Relaxed point defects in Ba3SbBO3 (P63/mmc)

Each is one defect in a periodic cell, named by the atoms that it adds and removes. Nearby atoms may have rearranged, and its site needn't be the most stable one. Unless it was free, the lattice is the bulk crystal's, which may come from another functional.

One interstitial B atom (B7Ba18O18Sb6, charge +3), relaxed in r2SCAN+rVV10:
49
Lattice="8.3567 4.8248 0 0 9.6495 0 0 0 14.5353" pbc="T T T"
Sb 2.755 4.811 0.028
Sb 5.877 10.211 0.029
B 6.93 12.064 0.042
Sb 7.993 13.912 0.033
Ba 2.84 1.69 1.742
Ba 5.512 6.308 1.738
Ba 0.38 6.197 2.043
O 7.199 7.26 3.606
O 2.863 9.395 3.603
O 1.254 2.434 3.664
B 0.044 3.116 3.745
O 5.636 4.544 3.681
O 4.066 7.307 3.666
B 2.872 8.014 3.747
O 4.433 12.109 3.684
B 5.648 12.798 3.707
Ba 0.035 9.564 3.806
Ba 5.646 9.622 3.804
O 6.845 12.107 3.773
O 0.047 4.49 3.937
Ba 2.889 4.732 3.924
O 1.684 7.326 3.945
Ba 5.61 6.427 5.784
Ba 2.78 11.191 5.783
Ba 8.351 11.241 5.906
Sb 2.753 4.812 7.3
Sb 8.355 4.865 7.301
Sb 5.514 9.587 7.298
Ba 5.525 3.215 8.682
Ba 8.267 8.017 8.811
Ba 2.73 8.088 8.811
O 3.829 2.301 10.648
O 5.467 5.138 10.649
Ba 2.622 4.89 10.67
B 2.641 1.612 10.848
Ba 8.226 4.83 10.785
B 5.469 6.51 10.849
Ba 5.473 9.714 10.79
O 7.025 11.996 10.821
O 1.447 2.32 10.934
O 1.081 7.167 10.912
O 4.259 7.19 10.937
O 8.234 9.908 10.914
B 8.223 11.304 10.887
O 6.67 7.193 10.989
O 2.65 9.881 10.99
Ba 5.142 3.437 12.544
Ba 0.006 3.318 12.857
Ba 2.668 7.941 12.856

One interstitial B atom (B7Ba18O18Sb6, charge +2, atomic moments summing to 0.5 μB), relaxed in r2SCAN+rVV10:
49
Lattice="8.3567 4.8248 0 0 9.6495 0 0 0 14.5353" pbc="T T T"
Sb 2.756 4.813 0.03
Sb 5.839 10.15 0.023
B 6.937 12.049 0.029
Sb 8.031 13.958 0.035
Ba 2.827 1.656 1.701
Ba 5.527 6.335 1.704
Ba 0.327 6.223 1.973
O 1.246 2.438 3.648
O 7.192 7.261 3.627
O 2.858 9.4 3.626
B 0.037 3.123 3.742
O 5.618 4.555 3.665
O 4.059 7.312 3.65
B 2.862 8.016 3.743
O 4.414 12.12 3.666
B 5.628 12.809 3.699
Ba 0.026 9.558 3.774
Ba 5.642 9.633 3.771
O 6.825 12.118 3.786
O 0.041 4.496 3.928
Ba 2.863 4.752 3.871
O 1.674 7.327 3.931
Ba 5.605 6.424 5.77
Ba 2.782 11.192 5.77
Ba 8.349 11.241 5.886
Sb 0 0.039 7.299
Sb 2.754 4.815 7.287
Sb 5.516 9.591 7.296
Ba 5.526 3.214 8.709
Ba 8.264 8.023 8.831
Ba 2.726 8.087 8.832
O 3.838 2.3 10.662
Ba 2.648 4.877 10.73
O 5.473 5.132 10.663
Ba 8.229 4.822 10.821
Ba 5.484 9.719 10.823
O 7.046 11.986 10.808
B 2.651 1.611 10.852
O 1.454 2.316 10.948
B 5.476 6.505 10.853
O 1.1 7.159 10.932
O 4.268 7.188 10.95
O 8.252 9.899 10.932
B 8.243 11.295 10.897
O 6.677 7.193 10.968
O 2.655 9.877 10.971
Ba 5.184 3.41 12.617
Ba 2.689 7.972 12.89
Ba 8.345 8.112 12.888

O in place of one Sb atom (B6Ba18O19Sb5, charge +1), loosely relaxed in r2SCAN+rVV10:
48
Lattice="8.3567 4.8248 0 0 9.6495 0 0 0 14.5353" pbc="T T T"
O 0.599 9.303 0.937
Ba 0.102 6.742 1.49
Ba 2.578 11.013 1.481
Ba 5.571 6.426 1.585
O 1.202 2.505 3.549
O 5.577 4.603 3.529
Ba 2.774 4.764 3.54
O 4.028 7.325 3.507
O 7.158 7.344 3.529
Ba 5.612 9.705 3.541
B 0.006 3.223 3.559
O 0.015 4.608 3.593
O 1.624 7.32 3.646
B 2.822 8.019 3.602
O 2.827 9.407 3.645
Ba 0.006 9.631 3.553
O 4.374 12.159 3.596
O 6.789 12.179 3.55
B 5.57 12.858 3.561
Ba 0.007 6.425 5.629
Ba 5.563 6.432 5.615
Ba 2.805 11.254 5.633
Sb 2.79 4.838 7.241
Sb 5.56 9.639 7.241
Sb 8.34 4.834 7.278
Ba 5.53 3.199 8.8
Ba 2.798 8.035 8.824
Ba 8.353 8.082 8.804
Ba 8.33 4.846 10.731
Ba 2.778 4.856 10.847
Ba 5.536 9.636 10.845
B 2.741 1.613 10.949
O 3.951 2.305 10.924
O 8.335 9.898 10.925
B 8.329 11.292 10.949
O 7.125 11.985 10.949
O 1.539 2.31 10.951
O 5.568 5.046 10.974
B 5.558 6.439 10.972
O 4.352 7.135 10.968
O 6.769 7.128 10.972
O 1.172 7.17 10.982
O 2.732 9.873 10.982
Ba 5.463 3.157 12.909
Ba 8.356 8.163 12.903
Ba 2.747 8.063 13.002
Sb 2.789 4.794 14.486
Sb 5.595 9.661 14.487

O in place of one Ba atom (B6Ba17O19Sb6, charge -2), loosely relaxed in r2SCAN+rVV10:
48
Lattice="8.3567 4.8248 0 0 9.6495 0 0 0 14.5353" pbc="T T T"
Sb 2.868 4.82 0.051
Sb 0.045 9.585 0.053
Sb 5.572 9.649 0.055
Ba 0.034 6.399 1.616
Ba 5.623 6.424 1.615
Ba 2.824 11.237 1.636
O 0.074 4.574 3.524
O 7.223 7.304 3.523
O 1.257 2.495 3.647
B 0.052 3.19 3.564
O 5.633 4.595 3.675
Ba 2.893 4.851 3.693
O 1.627 7.302 3.675
O 4.037 7.347 3.689
B 2.818 8.022 3.689
O 2.798 9.414 3.687
Ba 0.027 9.541 3.694
O 6.801 12.13 3.689
O 4.392 12.176 3.689
B 5.609 12.853 3.69
Ba 5.566 9.653 3.75
Ba 2.616 1.708 5.757
Ba 5.804 6.592 5.791
Ba 8.337 10.98 5.79
O 6.711 8.997 5.998
Sb 0.049 9.491 7.249
Sb 2.951 4.869 7.253
Sb 5.365 9.77 7.321
Ba 5.646 3.292 8.893
Ba 2.76 7.937 8.889
Ba 0.054 0.202 10.778
Ba 2.644 4.678 10.771
O 5.544 4.99 10.933
O 4.343 7.069 10.938
O 1.237 7.175 10.931
Ba 5.804 9.52 10.854
O 2.909 9.797 10.867
O 4.111 11.878 10.866
O 7.191 12.004 10.939
B 2.922 11.177 11.026
B 5.535 6.372 11.074
B 0.034 6.496 11.073
O 1.756 2.205 11.33
O 0.039 5.138 11.329
O 6.712 7.047 11.333
Ba 2.819 8.012 12.939
Ba 5.615 12.853 12.936
Ba 0.061 3.179 13.099

O in place of one Ba atom (B6Ba17O19Sb6, charge -4), loosely relaxed in r2SCAN+rVV10:
48
Lattice="8.3567 4.8248 0 0 9.6495 0 0 0 14.5353" pbc="T T T"
Sb 2.79 4.748 0.096
Sb 5.565 9.57 0.086
Sb 0 9.575 0.257
Ba 5.562 6.415 1.683
Ba 8.354 11.112 1.68
Ba 2.786 11.243 1.685
O 1.206 2.481 3.576
B 0.003 3.167 3.623
O 0.003 4.557 3.632
O 1.627 7.262 3.63
O 7.157 7.307 3.574
O 6.731 12.088 3.622
O 4.328 2.518 3.714
O 5.595 4.567 3.706
O 4.031 7.34 3.718
B 2.802 7.999 3.686
O 2.763 9.389 3.692
B 5.556 12.826 3.687
Ba 5.45 9.691 3.85
Ba 8.355 14.27 3.813
Ba 2.894 4.858 3.858
Ba 2.294 1.846 5.93
Ba 6.044 6.662 5.913
Ba 8.351 10.5 6.053
O 0.006 3.095 6.386
Sb 8.346 14.009 7.269
Sb 5.226 9.756 7.443
Sb 3.123 4.939 7.484
Ba 0.016 2.796 8.953
Ba 2.562 8.065 9.073
Ba 5.787 12.898 9.066
O 1.698 2.254 10.978
Ba 2.788 4.723 10.981
B 5.477 6.376 11.042
O 6.662 7.081 10.955
Ba 5.57 9.525 10.953
O 8.353 9.634 10.953
B 8.355 11.032 11.023
O 5.461 4.998 11.083
O 1.203 6.877 11.069
O 4.271 7.075 11.092
O 2.902 9.821 11.078
B 2.883 11.199 11.05
O 7.15 11.701 11.058
O 4.088 11.899 11.096
Ba 8.353 7.662 12.858
Ba 2.562 8.059 12.965
Ba 5.803 12.883 12.974

O in place of one Ba atom (B6Ba17O19Sb6, charge +3, atomic moments summing to 0.4 μB), relaxed in r2SCAN+rVV10:
48
Lattice="8.3567 4.8248 0 0 9.6495 0 0 0 14.5353" pbc="T T T"
Sb 2.885 4.774 0.041
Sb 0.032 9.514 0.004
Sb 5.547 9.592 0.023
Ba 0.043 6.307 1.476
Ba 5.597 6.371 1.507
Ba 2.818 11.212 1.492
Ba 0.03 9.527 3.391
Ba 5.578 9.578 3.445
O 0.043 4.492 3.539
Ba 2.846 4.757 3.513
B 0.034 3.104 3.605
O 7.189 7.229 3.591
O 1.233 2.405 3.681
O 1.606 7.252 3.747
O 4.022 7.27 3.726
B 2.806 7.953 3.711
O 2.79 9.344 3.672
O 4.403 12.108 3.674
O 6.815 12.086 3.669
B 5.618 12.791 3.718
O 5.637 4.529 3.82
Ba 8.305 10.963 5.523
Ba 2.845 11.184 5.523
Ba 5.677 6.51 5.574
O 7.273 8.606 6.524
Sb 2.598 4.62 7.296
Sb 5.572 9.618 7.253
Sb 0.271 3.237 8.002
Ba 2.865 7.88 9.03
Ba 5.499 12.771 9.037
O 5.533 4.932 10.835
O 1.215 7.167 10.843
O 2.844 9.763 10.764
O 7.178 11.984 10.81
O 4.334 7.008 10.869
Ba 5.826 9.457 10.934
O 4.063 11.831 10.858
Ba 0.023 0.128 10.951
Ba 2.6 4.653 11.004
B 5.528 6.308 11.039
B 2.858 11.139 10.966
B 0.017 6.487 11.05
O 1.692 2.168 11.25
O 6.685 6.968 11.373
O 0.019 5.18 11.473
Ba 2.836 7.976 12.944
Ba 5.59 12.764 12.949
Ba 0.023 3.142 13.142

O in place of one Ba atom (B6Ba17O19Sb6, charge +1, atomic moments summing to 0.6 μB), loosely relaxed in r2SCAN+rVV10:
48
Lattice="8.3567 4.8248 0 0 9.6495 0 0 0 14.5353" pbc="T T T"
Sb 2.858 4.784 0.031
Sb 0.012 9.52 0.021
Sb 5.538 9.604 0.043
Ba 0.03 6.307 1.52
Ba 5.588 6.37 1.521
Ba 2.804 11.214 1.516
O 0.021 4.492 3.5
O 7.178 7.235 3.518
Ba 0.03 9.51 3.463
Ba 5.552 9.593 3.497
O 1.222 2.405 3.594
B 0.024 3.104 3.552
Ba 2.85 4.775 3.565
O 4.023 7.273 3.743
B 2.799 7.944 3.726
O 2.784 9.337 3.669
O 4.399 12.11 3.653
O 6.808 12.07 3.727
B 5.616 12.787 3.723
O 5.648 4.529 3.782
O 1.603 7.234 3.756
Ba 5.786 6.556 5.647
Ba 8.265 10.809 5.631
Ba 2.774 11.221 5.556
O 7.642 8.292 6.403
Sb 5.341 9.681 7.237
Sb 2.757 4.702 7.284
Sb 0.411 3.113 8.015
Ba 2.826 7.95 8.982
Ba 5.479 12.76 8.983
O 5.514 4.942 10.843
Ba 5.833 9.456 10.819
O 7.169 12.007 10.81
Ba 0.006 0.168 10.874
Ba 2.582 4.676 10.912
O 4.316 7.025 10.85
O 1.199 7.194 10.858
O 2.85 9.769 10.858
O 4.059 11.843 10.879
B 5.501 6.319 11.032
B 2.862 11.147 11.03
B 0.005 6.512 11.063
O 1.702 2.182 11.335
O 6.658 6.988 11.368
O 0.005 5.204 11.485
Ba 2.827 7.981 12.932
Ba 5.584 12.773 12.926
Ba 8.356 7.993 13.128

O in place of one Ba atom (B6Ba17O19Sb6, charge -1, atomic moments summing to 0.4 μB), loosely relaxed in r2SCAN+rVV10:
48
Lattice="8.3567 4.8248 0 0 9.6495 0 0 0 14.5353" pbc="T T T"
Sb 5.563 9.657 0.031
Sb 2.864 4.821 0.054
Sb 0.044 9.586 0.055
Ba 0.066 6.406 1.592
Ba 5.633 6.396 1.601
Ba 2.814 11.244 1.623
O 0.078 4.568 3.514
O 7.226 7.301 3.513
B 0.059 3.184 3.56
Ba 5.6 9.629 3.621
O 1.266 2.492 3.659
O 5.635 4.583 3.681
Ba 2.888 4.845 3.672
O 1.64 7.308 3.683
O 4.055 7.338 3.693
B 2.838 8.017 3.697
O 2.825 9.41 3.702
Ba 0.03 9.568 3.673
O 6.815 12.125 3.697
O 4.408 12.152 3.707
B 5.62 12.841 3.7
Ba 2.65 1.685 5.731
Ba 5.775 6.562 5.748
Ba 8.352 11.016 5.754
O 6.621 9.057 5.97
Sb 2.937 4.851 7.244
Sb 0.046 9.508 7.244
Sb 5.412 9.741 7.408
Ba 5.648 3.318 8.915
Ba 2.732 7.924 8.919
Ba 0.058 0.216 10.796
Ba 2.623 4.668 10.799
O 5.533 5.005 10.941
O 4.331 7.078 10.934
O 1.224 7.178 10.939
Ba 5.786 9.522 10.898
O 2.91 9.797 10.85
O 4.111 11.876 10.855
O 7.184 12.007 10.939
B 2.923 11.176 11.025
B 5.525 6.387 11.083
B 0.024 6.495 11.084
O 1.763 2.2 11.356
O 0.023 5.14 11.351
O 6.703 7.056 11.353
Ba 2.803 8.006 12.935
Ba 5.609 12.868 12.943
Ba 0.068 3.179 13.117

O in place of one Ba atom (B6Ba17O19Sb6, charge -3, atomic moments summing to 0.4 μB), loosely relaxed in r2SCAN+rVV10:
48
Lattice="8.3567 4.8248 0 0 9.6495 0 0 0 14.5353" pbc="T T T"
Sb 2.86 4.812 0.051
Sb 0.05 9.595 0.052
Sb 5.561 9.656 0.053
Ba 0.034 6.393 1.62
Ba 5.623 6.426 1.618
Ba 2.831 11.231 1.671
B 0.076 3.175 3.548
O 0.108 4.556 3.464
O 7.253 7.282 3.463
O 5.646 4.587 3.644
O 1.637 7.295 3.643
O 1.278 2.481 3.689
Ba 2.895 4.847 3.729
O 4.047 7.339 3.664
B 2.828 8.012 3.671
O 2.804 9.403 3.685
Ba 0.04 9.543 3.73
O 6.812 12.127 3.664
O 4.403 12.173 3.685
B 5.62 12.846 3.671
Ba 5.59 9.639 3.784
Ba 2.659 1.683 5.833
Ba 5.851 6.618 5.826
Ba 8.341 10.926 5.824
O 6.849 8.912 5.903
Sb 2.963 4.895 7.253
Sb 0.027 9.465 7.255
Sb 5.364 9.771 7.332
Ba 2.804 8.02 8.874
Ba 5.598 12.864 8.873
Ba 0.03 0.196 10.745
Ba 2.628 4.706 10.744
Ba 5.763 9.539 10.803
O 5.522 4.995 10.931
O 4.321 7.076 10.939
O 1.221 7.196 10.929
O 7.176 12.02 10.94
O 2.871 9.817 10.972
O 4.075 11.905 10.971
B 5.513 6.376 11.068
B 0.021 6.513 11.067
B 2.884 11.201 11.082
O 1.701 2.236 11.299
O 0.023 5.155 11.322
O 6.69 7.053 11.323
Ba 2.808 8.018 12.939
Ba 5.606 12.862 12.941
Ba 0.035 3.199 13.078

O in place of one B atom (B5Ba18O19Sb6, charge +1), loosely relaxed in r2SCAN+rVV10:
48
Lattice="8.3567 4.8248 0 0 9.6495 0 0 0 14.5353" pbc="T T T"
Ba 5.53 6.397 1.601
Ba 0.013 6.485 1.601
Ba 2.855 11.216 1.589
O 8.271 9.463 3.546
Ba 0.135 0.163 3.609
O 1.691 2.241 3.554
Ba 2.71 4.629 3.607
O 5.67 4.645 3.627
O 1.599 7.246 3.629
O 4.012 7.207 3.627
O 7.08 7.406 3.564
B 2.819 7.916 3.628
O 2.85 9.297 3.628
Ba 5.526 9.678 3.643
O 4.515 12.189 3.636
O 6.906 12.223 3.627
B 5.697 12.904 3.63
O 7.796 8.373 4.371
Ba 2.799 11.249 5.625
Ba 5.513 6.389 5.66
Ba 0.005 6.5 5.659
Sb 2.761 4.844 7.279
Sb 8.327 4.834 7.283
Sb 5.547 9.66 7.283
Ba 8.338 8.049 8.833
Ba 5.546 3.232 8.852
Ba 2.763 8.056 8.852
B 2.762 1.621 10.889
O 1.557 2.317 10.874
O 3.966 2.317 10.898
Ba 2.766 4.838 10.885
Ba 8.336 4.833 10.884
O 5.551 5.055 10.892
B 5.553 6.447 10.889
O 1.183 7.136 10.894
O 4.347 7.142 10.886
O 6.758 7.142 10.887
Ba 5.552 9.656 10.894
O 2.762 9.88 10.899
O 8.334 9.873 10.886
B 8.335 11.265 10.888
O 7.13 11.961 10.884
Ba 0.008 3.214 12.927
Ba 5.561 3.232 12.93
Ba 2.771 8.042 12.935
Sb 2.79 4.843 14.488
Sb 5.61 9.626 14.517
Sb 8.347 14.466 14.485

O in place of one B atom (B5Ba18O19Sb6, charge -1), loosely relaxed in r2SCAN+rVV10:
48
Lattice="8.3567 4.8248 0 0 9.6495 0 0 0 14.5353" pbc="T T T"
Ba 5.525 6.385 1.593
Ba 2.837 11.205 1.578
Ba 8.355 11.271 1.602
O 8.32 7.288 2.883
O 4.284 2.545 3.627
B 5.467 3.277 3.627
O 5.441 4.662 3.621
Ba 2.544 4.825 3.638
O 1.678 7.43 3.625
O 4.077 7.395 3.627
B 2.882 8.105 3.624
O 2.883 9.491 3.622
Ba 5.805 9.661 3.645
O 6.682 12.27 3.633
Ba 8.356 14.389 3.635
O 1.19 2.384 3.671
O 7.158 7.203 3.744
O 8.352 9.948 3.667
Ba 5.523 6.403 5.665
Ba 2.816 11.227 5.654
Ba 8.352 11.289 5.688
Sb 2.8 4.812 7.302
Sb 8.352 4.866 7.295
Sb 5.544 9.644 7.306
Ba 2.772 8.03 8.837
Ba 8.352 8.057 8.82
Ba 5.582 12.855 8.834
B 2.78 1.605 10.896
O 1.577 2.302 10.891
Ba 2.786 4.813 10.897
Ba 8.354 4.83 10.893
O 5.565 5.037 10.9
B 5.564 6.429 10.896
O 1.198 7.122 10.89
O 4.357 7.122 10.895
O 6.767 7.127 10.893
Ba 5.562 9.637 10.898
O 2.779 9.863 10.9
O 8.35 9.862 10.9
B 8.35 11.252 10.894
O 3.986 11.948 10.898
O 7.146 11.948 10.89
Ba 0 3.211 12.975
Ba 2.766 8.021 12.956
Ba 5.591 12.849 12.959
Sb 2.791 4.798 14.504
Sb 5.569 9.62 14.5
Sb 8.355 14.468 14.473

O in place of one B atom (B5Ba18O19Sb6, charge -3), loosely relaxed in r2SCAN+rVV10:
48
Lattice="8.3567 4.8248 0 0 9.6495 0 0 0 14.5353" pbc="T T T"
Ba 5.327 6.274 1.699
Ba 0.034 6.531 1.69
Ba 2.904 11.271 1.696
O 7.356 7.436 2.479
Ba 0.101 0.337 3.509
Ba 5.896 9.509 3.511
O 1.581 7.518 3.622
B 2.843 8.061 3.64
O 3.003 9.425 3.572
O 4.577 12.006 3.615
O 6.919 12.434 3.601
B 5.624 12.896 3.645
O 1.687 2.307 3.733
O 5.384 4.603 3.714
Ba 2.466 4.661 3.723
O 0.012 5.132 3.729
O 3.954 7.246 3.722
O 6.865 7.147 3.833
Ba 2.958 11.167 5.602
Ba 8.339 11.445 5.619
Ba 5.479 6.36 5.684
Sb 0.021 0.066 7.349
Sb 2.779 4.815 7.367
Sb 5.642 9.615 7.354
Ba 0.029 3.223 8.813
Ba 2.789 8.049 8.828
Ba 5.592 12.854 8.83
Ba 0.005 0.011 10.884
B 2.787 1.609 10.897
O 1.584 2.303 10.92
Ba 2.778 4.817 10.918
O 0.001 5.042 10.92
O 5.567 5.037 10.892
B 0.002 6.431 10.897
B 5.568 6.429 10.895
O 1.205 7.128 10.878
O 4.362 7.123 10.892
O 6.771 7.123 10.904
Ba 5.584 9.639 10.892
O 2.789 9.866 10.887
O 3.993 11.952 10.879
O 7.153 11.952 10.888
Ba 2.783 8.044 12.969
Ba 8.318 8.013 13.042
Ba 5.58 12.851 12.967
Sb 2.728 4.797 14.429
Sb 5.549 9.655 14.413
Sb 8.354 14.446 14.417

O in place of one B atom (B5Ba18O19Sb6, charge -2, atomic moments summing to 0.7 μB), loosely relaxed in r2SCAN+rVV10:
48
Lattice="8.3567 4.8248 0 0 9.6495 0 0 0 14.5353" pbc="T T T"
Ba 5.379 6.305 1.515
Ba 0.042 6.543 1.658
Ba 2.909 11.228 1.656
O 7.19 7.345 2.914
Ba 0.084 0.25 3.622
O 1.655 2.285 3.621
B 5.654 3.311 3.618
Ba 2.504 4.663 3.621
O 5.548 4.696 3.613
O 0.029 5.103 3.625
O 4.088 7.284 3.613
O 1.691 7.453 3.613
B 2.929 8.052 3.617
O 3.021 9.425 3.627
Ba 5.859 9.577 3.619
O 4.527 12.169 3.625
O 6.898 12.369 3.617
O 7.163 7.328 4.293
Ba 0.045 6.546 5.58
Ba 2.901 11.226 5.585
Ba 5.383 6.312 5.723
Sb 2.747 4.804 7.344
Sb 8.338 4.834 7.32
Sb 5.569 9.621 7.337
Ba 2.755 8.047 8.83
Ba 8.339 8.018 8.793
Ba 5.577 12.828 8.833
B 2.766 1.603 10.885
O 1.565 2.299 10.884
O 3.973 2.294 10.885
Ba 2.771 4.82 10.885
Ba 8.329 4.836 10.889
O 5.547 5.032 10.884
B 5.546 6.424 10.884
O 1.184 7.126 10.883
O 4.34 7.12 10.883
O 6.748 7.121 10.885
Ba 5.559 9.631 10.887
O 2.766 9.86 10.883
O 8.339 9.862 10.884
B 8.339 11.25 10.884
O 7.134 11.947 10.884
Ba 2.751 8.05 12.935
Ba 5.575 12.831 12.936
Ba 8.331 8.018 12.972
Sb 2.762 4.804 14.431
Sb 8.335 4.835 14.444
Sb 5.566 9.621 14.436

Sb in place of one O atom (B6Ba18O17Sb7, charge -1), loosely relaxed in r2SCAN+rVV10:
48
Lattice="8.3567 4.8248 0 0 9.6495 0 0 0 14.5353" pbc="T T T"
Ba 8.352 11.278 1.396
Ba 5.552 6.372 1.466
Ba 2.814 11.187 1.472
O 1.743 7.381 3.074
O 6.608 12.205 3.069
O 1.176 2.219 3.261
O 7.139 7.073 3.295
B 5.473 3.261 3.424
B 2.882 8.088 3.413
O 4.093 7.415 3.549
O 4.264 2.584 3.563
O 5.537 4.629 3.636
B 8.347 7.563 3.639
O 2.821 9.457 3.615
Ba 2.83 4.983 3.651
Ba 5.55 9.802 3.695
Ba 8.354 14.142 3.697
Sb 0.034 4.257 5.28
Ba 2.636 1.808 5.589
Ba 5.691 6.631 5.611
Sb 0.004 0.027 7.258
Sb 3.088 5.067 7.406
Sb 5.231 9.865 7.355
Ba 8.351 11.251 7.555
Ba 0.019 3.088 8.761
Ba 5.459 3.335 8.821
Ba 2.908 8.177 8.89
O 8.354 9.898 10.656
O 1.573 2.316 10.837
O 1.196 7.148 10.831
O 6.786 7.141 10.827
B 8.353 11.281 10.799
O 7.152 11.974 10.788
B 2.784 1.632 10.926
O 3.978 2.339 10.94
Ba 8.353 4.824 10.897
Ba 2.787 4.855 10.877
B 5.578 6.454 10.92
Ba 5.58 9.682 10.863
O 5.576 5.067 10.982
O 4.384 7.162 10.96
O 2.785 9.896 11.008
Ba 0.008 3.181 12.893
Ba 5.55 12.851 12.943
Ba 2.81 8.028 12.964
Sb 0 9.609 14.424
Sb 2.752 4.747 14.465
Sb 5.619 9.576 14.453

Sb in place of one Ba atom (B6Ba17O18Sb7, charge +1), loosely relaxed in r2SCAN+rVV10:
48
Lattice="8.3567 4.8248 0 0 9.6495 0 0 0 14.5353" pbc="T T T"
Sb 2.839 4.854 0.006
Sb -0.001 9.595 0.003
Sb 5.527 9.677 0.014
Ba 2.78 1.609 1.483
Ba 0.002 6.428 1.484
Ba 5.574 6.434 1.486
Ba 0.007 0.028 3.48
Ba 2.76 4.813 3.481
Ba 5.592 9.633 3.483
O 5.567 4.606 3.625
O 3.99 7.337 3.628
O 1.582 7.351 3.623
B 2.79 8.039 3.614
O 2.798 9.429 3.621
O 4.375 12.163 3.621
O 6.782 12.177 3.626
B 5.574 12.866 3.614
O 1.211 2.519 3.659
B 0.005 3.216 3.664
O 0.004 4.609 3.657
O 7.155 7.344 3.657
Ba 5.525 6.411 5.585
Ba 2.835 11.228 5.574
Ba 8.356 11.309 5.585
Sb 2.479 4.648 7.237
Sb 8.354 5.183 7.245
Sb 5.893 9.465 7.273
Sb 0.024 3.206 8.16
Ba 5.578 12.863 8.944
Ba 2.797 8.039 8.957
O 5.487 5 10.828
O 4.288 7.078 10.833
O 1.202 7.228 10.827
O 2.874 9.823 10.83
O 4.073 11.903 10.827
O 7.161 12.047 10.834
Ba 0.018 0.229 10.885
Ba 2.586 4.708 10.883
Ba 5.772 9.53 10.902
B 5.477 6.379 11.017
B 0.005 6.544 11.02
B 2.888 11.201 11.024
O 1.74 2.217 11.391
O 0.008 5.214 11.376
O 6.634 7.04 11.366
Ba 2.786 8.039 12.905
Ba 5.578 12.867 12.92
Ba 0.01 3.216 13.106

Sb in place of one Ba atom (B6Ba17O18Sb7, charge -1), relaxed in r2SCAN+rVV10:
48
Lattice="8.3567 4.8248 0 0 9.6495 0 0 0 14.5353" pbc="T T T"
Sb 2.84 4.856 0.027
Sb 5.518 9.677 0.026
Sb 8.354 14.408 0.029
Ba 2.78 1.613 1.521
Ba 0.003 6.434 1.536
Ba 5.575 6.431 1.543
O 1.211 2.52 3.592
B 0.008 3.215 3.614
O 0.008 4.607 3.601
Ba 2.804 4.83 3.572
O 1.588 7.338 3.649
O 7.159 7.344 3.607
B 2.792 8.035 3.641
O 2.79 9.427 3.626
Ba 0 9.638 3.566
Ba 5.573 9.649 3.555
O 4.375 12.174 3.629
O 6.783 12.167 3.646
B 5.581 12.868 3.642
O 5.583 4.61 3.656
O 3.999 7.344 3.654
Ba 2.756 1.623 5.632
Ba 5.64 6.479 5.681
Ba 8.351 11.187 5.668
Sb -0.001 0.014 7.237
Sb 2.757 4.811 7.231
Sb 5.554 9.661 7.246
Sb 0.067 3.196 7.645
Ba 5.578 3.223 8.906
Ba 2.796 8.037 8.909
Ba 0.008 0.275 10.755
Ba 2.548 4.681 10.756
Ba 5.808 9.511 10.763
O 5.487 5.001 10.854
O 4.284 7.08 10.863
O 1.199 7.225 10.854
O 2.873 9.819 10.861
O 4.073 11.903 10.858
O 7.154 12.05 10.866
B 5.464 6.374 11.054
B 2.897 11.193 11.059
B 8.356 11.381 11.057
O 1.747 2.208 11.441
O 0 5.226 11.427
O 6.618 7.037 11.42
Ba 5.574 3.221 12.892
Ba 2.786 8.039 12.883
Ba 0 3.219 13.111

Sb in place of one Ba atom (B6Ba17O18Sb7, charge -3), loosely relaxed in r2SCAN+rVV10:
48
Lattice="8.3567 4.8248 0 0 9.6495 0 0 0 14.5353" pbc="T T T"
Sb 2.862 4.829 0.019
Sb 0.034 9.582 0.021
Sb 5.536 9.67 0.042
Ba 0.033 6.4 1.574
Ba 5.615 6.423 1.577
Ba 2.795 11.253 1.587
O 1.235 2.504 3.605
B 0.034 3.198 3.578
O 0.038 4.585 3.56
O 5.636 4.58 3.588
O 1.639 7.307 3.585
O 7.192 7.327 3.561
O 4.048 7.353 3.596
B 2.83 8.027 3.602
O 2.804 9.419 3.602
Ba 5.553 9.662 3.647
O 6.8 12.12 3.596
O 4.389 12.164 3.6
B 5.608 12.838 3.603
Ba 2.906 4.86 3.666
Ba 0.032 9.529 3.667
Ba 2.587 1.722 5.76
Ba 0.046 6.168 5.801
Ba 5.831 6.533 5.809
Sb 3.092 4.89 7.131
Sb 0.096 9.356 7.143
Sb 5.249 9.834 7.152
Sb 7.592 8.496 7.966
Ba 2.82 7.987 8.831
Ba 5.638 12.861 8.832
Ba 2.524 4.693 10.62
Ba 8.344 5.114 10.619
O 5.482 4.992 10.849
O 1.204 7.232 10.849
Ba 5.804 9.521 10.753
O 4.28 7.068 10.898
O 2.861 9.824 10.868
O 4.064 11.91 10.866
O 7.161 12.06 10.901
B 2.881 11.203 11.009
B 5.455 6.358 11.091
B 0.007 6.573 11.093
O 1.702 2.234 11.282
O 0.017 5.261 11.518
O 6.596 7.007 11.514
Ba 5.58 3.23 12.869
Ba 2.779 8.026 12.869
Ba 0.029 3.202 13.097

Sb in place of one Ba atom (B6Ba17O18Sb7, charge -5), relaxed in r2SCAN+rVV10:
48
Lattice="8.3567 4.8248 0 0 9.6495 0 0 0 14.5353" pbc="T T T"
Sb 2.86 4.867 0.019
Sb 0.001 9.564 0.024
Sb 5.498 9.69 0.032
Ba 2.726 1.635 1.585
Ba 5.623 6.477 1.576
Ba 8.35 11.194 1.58
O 4.327 2.565 3.516
B 5.557 3.211 3.491
O 5.613 4.597 3.467
O 1.607 7.313 3.474
O 4.009 7.411 3.463
B 2.78 8.056 3.491
O 2.725 9.444 3.516
O 6.731 12.12 3.472
O 1.191 2.529 3.615
O 7.149 7.352 3.631
B 8.348 8.045 3.617
O 8.347 9.43 3.631
Ba 2.919 4.929 3.697
Ba 5.425 9.726 3.73
Ba 8.345 14.305 3.706
Ba 2.343 1.867 5.978
Ba 0.023 5.855 6.054
Ba 6.095 6.721 6.063
Sb 3.279 5.108 7.037
Sb 0.004 9.087 7.055
Sb 5.127 9.908 7.117
Sb 0.036 3.209 8.362
Ba 2.791 8.045 8.794
Ba 5.568 12.857 8.799
Ba 0.012 0.421 10.507
Ba 2.434 4.607 10.502
Ba 5.954 9.434 10.524
O 5.48 4.989 10.83
O 4.283 7.071 10.842
O 1.206 7.236 10.825
O 2.886 9.814 10.836
O 4.089 11.894 10.835
O 7.161 12.058 10.841
B 5.436 6.347 11.087
B 0.007 6.598 11.086
B 2.937 11.172 11.091
O 1.823 2.168 11.597
O 0.015 5.306 11.582
O 6.56 6.99 11.574
Ba 2.788 8.04 12.805
Ba 5.578 12.865 12.8
Ba 0.008 3.21 13.11
